Relaxed structures: Fm-3m AgCl(110) on C2/m Al2O3(100)

3 cells of AgCl(110) on 4 of Al2O3(100), with [001] along [001]; the film is strained by +2.0% and −0.5% in the plane and −0.6% along its normal. The learned potential PET-MAD placed the film on the substrate, for up to three pairs of terminations. DFT then relaxed up to 6 Å on each side of the interface, with the rest of the substrate held and the rest of the film rigid, and the same atoms of each slab alone.

The interface (36 Ag, 64 Al, 36 Cl and 96 O atoms), relaxed in r2SCAN+rVV10:
232
Lattice="0 5.6097 0 -11.6114 0 0 0 0 60.48" pbc="T T F"
O -10.16 1.139 7.893
O -7.257 1.139 7.893
O -4.354 1.139 7.893
O -1.451 1.139 7.893
O -10.161 4.311 7.917
O -7.258 4.311 7.917
O -4.355 4.311 7.917
O -1.452 4.311 7.917
Al -8.708 5.534 8.151
Al -5.805 5.534 8.151
Al -2.902 5.534 8.151
Al 0 5.534 8.151
Al -10.159 2.719 8.731
Al -7.256 2.719 8.731
Al -4.354 2.719 8.731
Al -1.451 2.719 8.731
O -8.708 2.703 9.746
O -5.805 2.703 9.746
O -2.902 2.703 9.746
O 0.001 2.703 9.746
O -8.708 5.559 9.97
O -5.805 5.559 9.97
O -2.902 5.559 9.97
O 0.001 5.559 9.97
Al -10.159 5.522 10.937
Al -7.256 5.522 10.937
Al -4.354 5.522 10.937
Al -1.451 5.522 10.937
Al -8.708 2.798 11.628
Al -5.805 2.798 11.628
Al -2.902 2.798 11.628
Al 0.001 2.798 11.628
O -10.159 3.965 11.72
O -7.256 3.965 11.72
O -4.354 3.965 11.72
O -1.451 3.965 11.72
O -10.159 1.454 11.826
O -7.256 1.454 11.826
O -4.353 1.454 11.826
O -1.451 1.454 11.826
O -8.709 2.636 13.574
O -5.806 2.636 13.574
O -2.903 2.636 13.574
O 0 2.636 13.574
O -8.709 0.106 13.702
O -5.806 0.106 13.702
O -2.903 0.106 13.702
O 0 0.106 13.702
Al -10.16 1.284 13.744
Al -7.257 1.284 13.744
Al -4.354 1.284 13.744
Al -1.451 1.284 13.744
Al -8.709 4.162 14.512
Al -5.806 4.162 14.512
Al -2.903 4.162 14.512
Al 0 4.162 14.512
O -10.16 4.113 15.493
O -7.257 4.113 15.493
O -4.354 4.113 15.493
O -1.451 4.113 15.493
O -10.16 1.406 15.602
O -7.257 1.406 15.602
O -4.354 1.406 15.602
O -1.451 1.406 15.602
Al -8.709 1.357 16.584
Al -5.806 1.357 16.584
Al -2.903 1.357 16.584
Al 0 1.357 16.584
Al -10.16 4.235 17.352
Al -7.257 4.235 17.352
Al -4.354 4.235 17.352
Al -1.451 4.235 17.352
O -8.709 5.413 17.394
O -5.806 5.413 17.394
O -2.903 5.413 17.394
O 0 5.413 17.394
O -8.709 2.883 17.522
O -5.806 2.883 17.522
O -2.903 2.883 17.522
O 0 2.883 17.522
O -10.16 4.061 19.276
O -7.257 4.061 19.276
O -4.354 4.061 19.276
O -1.451 4.061 19.276
O -10.16 1.531 19.404
O -7.257 1.531 19.404
O -4.354 1.531 19.404
O -1.451 1.531 19.404
Al -8.709 2.709 19.446
Al -5.806 2.709 19.446
Al -2.903 2.709 19.446
Al 0 2.709 19.446
Al -10.16 5.587 20.213
Al -7.257 5.587 20.213
Al -4.354 5.587 20.213
Al -1.451 5.587 20.213
O -8.709 5.538 21.195
O -5.806 5.538 21.195
O -2.903 5.538 21.195
O 0 5.538 21.195
O -8.709 2.831 21.304
O -5.806 2.831 21.304
O -2.903 2.831 21.304
O 0 2.831 21.304
Al -10.16 2.782 22.286
Al -7.257 2.782 22.286
Al -4.354 2.782 22.286
Al -1.451 2.782 22.286
Al -8.709 0.05 23.054
Al -5.806 0.05 23.054
Al -2.903 0.05 23.054
Al 0 0.05 23.054
O -10.16 1.228 23.096
O -7.257 1.228 23.096
O -4.354 1.228 23.096
O -1.451 1.228 23.096
O -10.16 4.308 23.224
O -7.257 4.308 23.224
O -4.354 4.308 23.224
O -1.451 4.308 23.224
O -11.602 5.485 24.982
O -8.709 5.491 24.997
O -5.815 5.484 24.981
O -2.902 5.479 24.967
O -11.602 2.958 25.104
O -8.709 2.952 25.123
O -5.815 2.958 25.103
O -2.902 2.963 25.084
Al -4.36 4.131 25.145
Al -1.444 4.131 25.146
Al -10.153 4.135 25.17
Al -7.264 4.135 25.169
Al -11.591 1.405 25.911
Al -5.826 1.405 25.908
Al -2.902 1.405 25.866
Al -8.709 1.406 25.956
O -4.35 1.357 26.846
O -1.456 1.357 26.85
O -10.166 1.372 26.928
O -7.251 1.371 26.926
O -10.157 4.243 27.046
O -7.26 4.243 27.044
O -4.355 4.243 27.002
O -1.45 4.243 27.004
Al -5.794 4.216 28.011
Al -2.903 4.203 27.979
Al -0.012 4.217 28.015
Al -8.708 4.226 28.054
Al -4.35 1.401 28.666
Al -1.456 1.402 28.672
Al -10.164 1.416 28.812
Al -7.253 1.416 28.808
O -2.905 2.629 28.794
O -5.768 0.142 28.924
O -2.904 0.128 28.908
O -0.037 0.143 28.928
O -8.707 2.664 28.9
O -5.758 2.653 28.853
O -0.047 2.654 28.858
O -8.707 0.155 28.958
Ag -10.624 4.338 31.131
Ag -6.736 4.34 31.129
Ag -2.868 4.462 31.164
Cl -10.469 1.548 31.322
Cl -6.906 1.55 31.326
Cl -2.854 1.669 31.557
Cl -4.833 4.397 33.047
Cl -8.679 4.333 33.065
Cl -0.91 4.399 33.056
Ag -4.871 1.587 33.195
Ag -0.866 1.588 33.216
Ag -8.683 1.516 33.282
Ag -2.873 4.352 35.031
Cl -10.621 1.559 35.122
Cl -6.727 1.558 35.114
Ag -10.609 4.362 35.053
Ag -6.744 4.361 35.05
Cl -2.875 1.552 35.152
Ag -8.676 1.554 37.01
Ag -4.806 1.554 37.01
Ag -0.936 1.554 37.01
Cl -8.676 4.359 37.01
Cl -4.806 4.359 37.01
Cl -0.936 4.359 37.01
Cl -10.612 1.554 38.944
Cl -6.741 1.554 38.944
Cl -2.871 1.554 38.944
Ag -10.612 4.359 38.944
Ag -6.741 4.359 38.944
Ag -2.871 4.359 38.944
Ag -8.676 1.554 40.878
Ag -4.806 1.554 40.878
Ag -0.936 1.554 40.878
Cl -8.676 4.359 40.878
Cl -4.806 4.359 40.878
Cl -0.936 4.359 40.878
Cl -10.612 1.554 42.812
Cl -6.741 1.554 42.812
Cl -2.871 1.554 42.812
Ag -10.612 4.359 42.812
Ag -6.741 4.359 42.812
Ag -2.871 4.359 42.812
Ag -8.676 1.554 44.746
Ag -4.806 1.554 44.746
Ag -0.936 1.554 44.746
Cl -8.676 4.359 44.746
Cl -4.806 4.359 44.746
Cl -0.936 4.359 44.746
Cl -10.612 1.554 46.679
Cl -6.741 1.554 46.679
Cl -2.871 1.554 46.679
Ag -10.612 4.359 46.679
Ag -6.741 4.359 46.679
Ag -2.871 4.359 46.679
Ag -8.682 1.549 48.573
Ag -4.812 1.549 48.573
Ag -0.942 1.549 48.573
Cl -8.673 4.36 48.651
Cl -4.803 4.36 48.651
Cl -0.932 4.36 48.651
Cl -10.616 1.571 50.504
Cl -6.745 1.571 50.504
Cl -2.875 1.571 50.504
Ag -10.605 4.373 50.704
Ag -6.735 4.373 50.704
Ag -2.865 4.373 50.704
Ag -8.68 1.595 52.271
Ag -4.81 1.595 52.271
Ag -0.939 1.595 52.271
Cl -8.671 4.392 52.577
Cl -4.8 4.392 52.577
Cl -0.93 4.392 52.577

The strained slab of Fm-3m AgCl(110) alone (36 Ag and 36 Cl atoms), relaxed in r2SCAN+rVV10:
72
Lattice="0 5.6097 0 -11.6114 0 0 0 0 34.56" pbc="T T F"
Cl -10.67 1.02 6.511
Cl -6.722 1.033 6.549
Cl -2.883 2.126 6.569
Ag -10.623 3.455 7.108
Ag -6.75 3.478 7.124
Ag -2.873 5.269 7.12
Ag -8.707 1.49 8.35
Ag -4.801 1.558 8.404
Ag -0.942 1.558 8.386
Cl -8.695 4.352 8.665
Cl -4.809 4.373 8.689
Cl -0.933 4.369 8.683
Cl -2.851 1.491 10.51
Cl -10.592 1.589 10.489
Cl -6.733 1.563 10.5
Ag -2.871 4.264 10.592
Ag -10.616 4.41 10.6
Ag -6.751 4.366 10.591
Ag -8.672 1.549 12.482
Ag -4.802 1.549 12.482
Ag -0.931 1.549 12.482
Cl -8.672 4.354 12.482
Cl -4.802 4.354 12.482
Cl -0.931 4.354 12.482
Cl -10.607 1.549 14.416
Cl -6.737 1.549 14.416
Cl -2.866 1.549 14.416
Ag -10.607 4.354 14.416
Ag -6.737 4.354 14.416
Ag -2.866 4.354 14.416
Ag -8.672 1.549 16.35
Ag -4.802 1.549 16.35
Ag -0.931 1.549 16.35
Cl -8.672 4.354 16.35
Cl -4.802 4.354 16.35
Cl -0.931 4.354 16.35
Cl -10.607 1.549 18.284
Cl -6.737 1.549 18.284
Cl -2.866 1.549 18.284
Ag -10.607 4.354 18.284
Ag -6.737 4.354 18.284
Ag -2.866 4.354 18.284
Ag -8.672 1.549 20.218
Ag -4.802 1.549 20.218
Ag -0.931 1.549 20.218
Cl -8.672 4.354 20.218
Cl -4.802 4.354 20.218
Cl -0.931 4.354 20.218
Cl -10.607 1.549 22.152
Cl -6.737 1.549 22.152
Cl -2.866 1.549 22.152
Ag -10.607 4.354 22.152
Ag -6.737 4.354 22.152
Ag -2.866 4.354 22.152
Ag -8.678 1.544 24.046
Ag -4.808 1.544 24.046
Ag -0.937 1.544 24.046
Cl -8.669 4.355 24.123
Cl -4.798 4.355 24.123
Cl -0.928 4.355 24.123
Cl -10.611 1.567 25.977
Cl -6.741 1.567 25.977
Cl -2.87 1.567 25.977
Ag -10.601 4.369 26.176
Ag -6.731 4.369 26.176
Ag -2.86 4.369 26.176
Ag -8.676 1.591 27.744
Ag -4.806 1.591 27.744
Ag -0.935 1.591 27.744
Cl -8.666 4.388 28.049
Cl -4.796 4.388 28.049
Cl -0.925 4.388 28.049
